Relaxed crystal structures

LaMg2Sn2 (I4/mmm), relaxed in r2SCAN:
{"group": "I4/mmm", "cell": {"a": 4.577, "c": 12.765}, "sites": [["La", "2a", 0, 0, 0], ["Mg", "4d", 0, 0.5, 0.25], ["Sn", "4e", 0, 0, 0.3878]]}

LaAg2Sn2 (I4/mmm), relaxed in r2SCAN:
{"group": "I4/mmm", "cell": {"a": 4.568, "c": 11.822}, "sites": [["La", "2a", 0, 0, 0], ["Ag", "4d", 0, 0.5, 0.25], ["Sn", "4e", 0, 0, 0.3824]]}

LaAuSn3 (I4mm), relaxed in r2SCAN:
{"group": "I4mm", "cell": {"a": 5.154, "c": 10.207}, "sites": [["La", "2a", 0, 0, 0], ["Au", "2a", 0, 0, 0.6518], ["Sn", "2a", 0, 0, 0.3916], ["Sn", "4b", 0, 0.5, 0.2486]]}
